Relaxed point defects in Dy3Ni6Si2 (Im-3m)

Each is one defect in a periodic cell, named by the atoms that it adds and removes. Nearby atoms may have rearranged, and its site needn't be the most stable one. Unless it was free, the lattice is the bulk crystal's, which may come from another functional.

One interstitial H atom (Dy6HNi12Si4), relaxed in r2SCAN with the lattice free:
23
Lattice="4.3465 4.3465 -4.3465 4.3465 4.3465 4.3465 4.3465 -4.3465 4.3465" pbc="T T T"
Dy 4.376 4.375 -1.87
Ni 2.902 2.902 -0.037
Ni 5.849 2.902 -0.037
Ni 5.849 5.848 -0.037
Ni 4.376 1.502 1.436
Ni 7.249 4.375 1.436
Dy 4.376 4.375 1.796
Si 2.202 2.202 2.136
Si 6.549 2.202 2.136
Si 6.549 6.548 2.136
Ni 2.902 0.028 2.836
Ni 5.849 0.028 2.836
Ni 8.722 2.902 2.836
Ni 8.722 5.848 2.836
Dy 4.376 -1.804 4.31
Ni 7.249 1.502 4.31
Dy 4.376 1.861 4.31
H 4.376 4.375 4.31
Dy 6.889 4.375 4.31
Dy 10.555 4.375 4.31
Ni 5.849 0.028 5.783
Ni 8.722 2.902 5.783
Si 6.549 2.202 6.483
